Relaxed structures: P63/mmc Co(10-10) on Pm-3m KMgF3(100)

5 cells of Co(10-10) on 3 of KMgF3(100), with [0001] along [010]; the film is strained by −1.3% and −3.9% in the plane and +2.9% along its normal. The learned potential PET-MAD placed the film on the substrate, for up to three pairs of terminations. DFT then relaxed up to 6 Å on each side of the interface, with the rest of the substrate held and the rest of the film rigid, and the same atoms of each slab alone.

The interface (Co60F45K15Mg15), relaxed in r2SCAN+rVV10:
135
Lattice="3.95 0 0 0 11.85 0 0 0 44.8" pbc="T T F"
F 1.971 1.975 6.532
F 1.971 5.925 6.532
F 1.971 9.875 6.532
K 3.949 -0.001 6.607
K 3.949 3.949 6.607
K 3.949 7.899 6.607
F 1.974 0 8.527
Mg 1.972 1.975 8.511
F 3.948 1.975 8.526
F 1.974 3.95 8.527
Mg 1.972 5.925 8.511
F 3.948 5.925 8.526
F 1.974 7.9 8.527
Mg 1.972 9.875 8.511
F 3.948 9.875 8.526
F 1.973 1.975 10.504
K 3.947 3.946 10.515
F 1.973 5.925 10.504
K 3.947 7.896 10.515
F 1.973 9.875 10.504
K 3.947 11.846 10.515
F 1.975 0 12.489
F 0 1.975 12.489
Mg 1.975 1.975 12.489
F 1.975 3.95 12.489
F 0 5.925 12.489
Mg 1.975 5.925 12.489
F 1.975 7.9 12.489
F 0 9.875 12.489
Mg 1.975 9.875 12.489
K 0 0 14.464
F 1.975 1.975 14.464
K 0 3.95 14.464
F 1.975 5.925 14.464
K 0 7.9 14.464
F 1.975 9.875 14.464
F 1.975 0 16.439
F 0 1.975 16.439
Mg 1.975 1.975 16.439
F 1.975 3.95 16.439
F 0 5.925 16.439
Mg 1.975 5.925 16.439
F 1.975 7.9 16.439
F 0 9.875 16.439
Mg 1.975 9.875 16.439
K 0 0 18.414
F 1.975 1.975 18.414
K 0 3.95 18.414
F 1.975 5.925 18.414
K 0 7.9 18.414
F 1.975 9.875 18.414
F 0.001 1.973 20.382
Mg 1.976 1.975 20.385
F 1.975 3.951 20.379
F 0 5.928 20.384
Mg 1.975 5.926 20.385
F 1.975 7.903 20.38
F 0.001 9.875 20.395
Mg 1.976 9.876 20.39
F 1.976 11.848 20.38
F 1.976 1.964 22.349
K 0.001 0.009 22.36
K 0.001 3.95 22.354
F 1.975 5.939 22.35
K 0.001 7.894 22.36
F 1.976 9.875 22.364
F 1.977 0.011 24.209
F 1.976 3.95 24.173
F 1.976 7.893 24.212
Mg 1.976 1.988 24.319
Mg 1.976 5.913 24.32
Mg 1.976 9.877 24.33
F 0.001 2.046 24.39
F 0.001 5.851 24.394
F 0.001 9.883 24.422
Co 3.947 2.792 26.623
Co 3.947 5.195 26.62
Co 3.947 9.916 26.614
Co 3.947 0.437 26.685
Co 3.947 7.549 26.688
Co 1.972 3.993 27.317
Co 1.972 1.626 27.369
Co 1.972 6.359 27.369
Co 1.972 8.738 27.355
Co 1.972 11.098 27.351
Co 3.947 3.994 28.729
Co 3.947 1.63 28.755
Co 3.947 6.356 28.757
Co 3.947 8.743 28.753
Co 3.947 11.095 28.751
Co 1.972 0.438 29.537
Co 1.972 2.814 29.534
Co 1.972 5.173 29.534
Co 1.972 7.548 29.537
Co 1.972 9.919 29.542
Co 3.947 0.439 30.934
Co 3.947 2.811 30.933
Co 3.947 5.176 30.935
Co 3.947 7.548 30.934
Co 3.947 9.919 30.946
Co 1.972 1.625 31.719
Co 1.972 3.993 31.72
Co 1.972 6.362 31.719
Co 1.972 8.732 31.721
Co 1.972 11.105 31.721
Co 3.947 1.624 33.135
Co 3.947 3.994 33.135
Co 3.947 6.364 33.135
Co 3.947 8.734 33.135
Co 3.947 11.104 33.135
Co 1.972 0.439 33.868
Co 1.972 2.809 33.868
Co 1.972 5.179 33.868
Co 1.972 7.549 33.868
Co 1.972 9.919 33.868
Co 3.947 0.439 35.332
Co 3.947 2.809 35.332
Co 3.947 5.179 35.332
Co 3.947 7.549 35.332
Co 3.947 9.919 35.332
Co 1.972 1.624 36.065
Co 1.972 3.994 36.065
Co 1.972 6.364 36.065
Co 1.972 8.734 36.065
Co 1.972 11.104 36.065
Co 3.947 1.624 37.529
Co 3.947 3.994 37.529
Co 3.947 6.364 37.529
Co 3.947 8.734 37.529
Co 3.947 11.104 37.529
Co 1.972 0.439 38.262
Co 1.972 2.809 38.262
Co 1.972 5.179 38.262
Co 1.972 7.549 38.262
Co 1.972 9.919 38.262

The strained slab of P63/mmc Co(10-10) alone (Co60), relaxed in r2SCAN+rVV10:
60
Lattice="3.95 0 0 0 11.85 0 0 0 25.6" pbc="T T F"
Co 3.947 0.439 7.012
Co 3.947 2.809 7.012
Co 3.947 5.179 7.012
Co 3.947 7.549 7.012
Co 3.947 9.919 7.012
Co 1.972 1.624 7.711
Co 1.972 3.994 7.711
Co 1.972 6.364 7.711
Co 1.972 8.734 7.711
Co 1.972 11.104 7.711
Co 3.947 1.624 9.127
Co 3.947 3.994 9.127
Co 3.947 6.364 9.127
Co 3.947 8.734 9.127
Co 3.947 11.104 9.127
Co 1.972 0.439 9.919
Co 1.972 2.809 9.919
Co 1.972 5.179 9.919
Co 1.972 7.549 9.919
Co 1.972 9.919 9.919
Co 3.947 0.439 11.328
Co 3.947 2.809 11.328
Co 3.947 5.179 11.328
Co 3.947 7.549 11.328
Co 3.947 9.919 11.328
Co 1.972 1.624 12.112
Co 1.972 3.994 12.112
Co 1.972 6.364 12.112
Co 1.972 8.734 12.112
Co 1.972 11.104 12.112
Co 3.947 1.624 13.532
Co 3.947 3.994 13.532
Co 3.947 6.364 13.532
Co 3.947 8.734 13.532
Co 3.947 11.104 13.532
Co 1.972 0.439 14.265
Co 1.972 2.809 14.265
Co 1.972 5.179 14.265
Co 1.972 7.549 14.265
Co 1.972 9.919 14.265
Co 3.947 0.439 15.729
Co 3.947 2.809 15.729
Co 3.947 5.179 15.729
Co 3.947 7.549 15.729
Co 3.947 9.919 15.729
Co 1.972 1.624 16.462
Co 1.972 3.994 16.462
Co 1.972 6.364 16.462
Co 1.972 8.734 16.462
Co 1.972 11.104 16.462
Co 3.947 1.624 17.927
Co 3.947 3.994 17.927
Co 3.947 6.364 17.927
Co 3.947 8.734 17.927
Co 3.947 11.104 17.927
Co 1.972 0.439 18.659
Co 1.972 2.809 18.659
Co 1.972 5.179 18.659
Co 1.972 7.549 18.659
Co 1.972 9.919 18.659

The interface (Co60F45K15Mg15), relaxed in r2SCAN+rVV10:
135
Lattice="3.95 0 0 0 11.85 0 0 0 46.08" pbc="T T F"
F 1.966 0 7.114
F 3.947 1.976 7.114
F 1.966 3.949 7.114
F 3.947 5.926 7.114
F 1.966 7.9 7.114
F 3.947 9.876 7.114
Mg 1.971 1.976 7.223
Mg 1.971 5.926 7.223
Mg 1.971 9.876 7.223
K 3.947 3.949 9.108
K 3.947 7.899 9.108
K 3.947 11.849 9.108
F 1.974 1.975 9.162
F 1.974 5.925 9.162
F 1.974 9.875 9.162
F 1.971 0.001 11.136
Mg 1.976 1.976 11.143
F 3.948 1.974 11.135
F 1.971 3.95 11.136
Mg 1.976 5.926 11.143
F 3.948 5.925 11.135
F 1.971 7.901 11.136
Mg 1.976 9.876 11.143
F 3.948 9.874 11.135
K 0 0 13.124
F 1.975 1.975 13.124
K 0 3.95 13.124
F 1.975 5.925 13.124
K 0 7.9 13.124
F 1.975 9.875 13.124
F 1.975 0 15.099
F 0 1.975 15.099
Mg 1.975 1.975 15.099
F 1.975 3.95 15.099
F 0 5.925 15.099
Mg 1.975 5.925 15.099
F 1.975 7.9 15.099
F 0 9.875 15.099
Mg 1.975 9.875 15.099
K 0 0 17.074
F 1.975 1.975 17.074
K 0 3.95 17.074
F 1.975 5.925 17.074
K 0 7.9 17.074
F 1.975 9.875 17.074
F 1.975 0 19.049
F 0 1.975 19.049
Mg 1.975 1.975 19.049
F 1.975 3.95 19.049
F 0 5.925 19.049
Mg 1.975 5.925 19.049
F 1.975 7.9 19.049
F 0 9.875 19.049
Mg 1.975 9.875 19.049
K 0 0.001 21.009
F 1.975 1.975 21.031
K 0 3.948 21.009
F 1.975 5.902 21.011
K 0 7.9 20.991
F 1.975 9.897 21.011
F 0 5.917 22.947
F 1.975 7.899 22.896
F 0 9.882 22.946
Mg 1.975 1.974 23.013
F 3.949 1.974 23.003
F 1.975 3.95 23.001
Mg 1.975 5.935 22.985
Mg 1.975 9.864 22.984
F 1.975 11.849 23.001
K 3.95 4.007 24.842
K 0 7.9 24.782
K 3.95 11.791 24.841
F 1.975 1.974 25.018
F 1.975 6.026 24.96
F 1.975 9.773 24.959
Co 1.974 1.97 27.11
Co 1.974 6.67 27.275
Co 1.974 9.121 27.277
Co 1.974 4.322 27.485
Co 1.974 11.468 27.485
Co 3.949 7.895 28.037
Co 3.948 0.805 28.059
Co 3.948 3.136 28.059
Co 3.949 5.529 28.079
Co 3.949 10.262 28.08
Co 1.973 7.895 29.402
Co 1.974 0.81 29.471
Co 1.974 3.13 29.471
Co 1.973 5.545 29.492
Co 1.973 10.245 29.493
Co 3.948 4.34 30.247
Co 3.949 6.72 30.249
Co 3.949 9.07 30.248
Co 3.948 11.45 30.247
Co 3.948 1.97 30.268
Co 1.973 4.339 31.648
Co 1.973 6.716 31.647
Co 1.973 9.074 31.647
Co 1.973 11.451 31.648
Co 1.973 1.97 31.673
Co 3.948 0.782 32.438
Co 3.948 3.158 32.438
Co 3.948 5.526 32.432
Co 3.948 7.895 32.434
Co 3.948 10.264 32.432
Co 1.973 0.785 33.852
Co 1.973 3.155 33.852
Co 1.973 5.525 33.852
Co 1.973 7.895 33.852
Co 1.973 10.265 33.852
Co 3.948 1.97 34.584
Co 3.948 4.34 34.584
Co 3.948 6.71 34.584
Co 3.948 9.08 34.584
Co 3.948 11.45 34.584
Co 1.973 1.97 36.049
Co 1.973 4.34 36.049
Co 1.973 6.71 36.049
Co 1.973 9.08 36.049
Co 1.973 11.45 36.049
Co 3.948 0.785 36.781
Co 3.948 3.155 36.781
Co 3.948 5.525 36.781
Co 3.948 7.895 36.781
Co 3.948 10.265 36.781
Co 1.973 0.785 38.246
Co 1.973 3.155 38.246
Co 1.973 5.525 38.246
Co 1.973 7.895 38.246
Co 1.973 10.265 38.246
Co 3.948 1.97 38.978
Co 3.948 4.34 38.978
Co 3.948 6.71 38.978
Co 3.948 9.08 38.978
Co 3.948 11.45 38.978
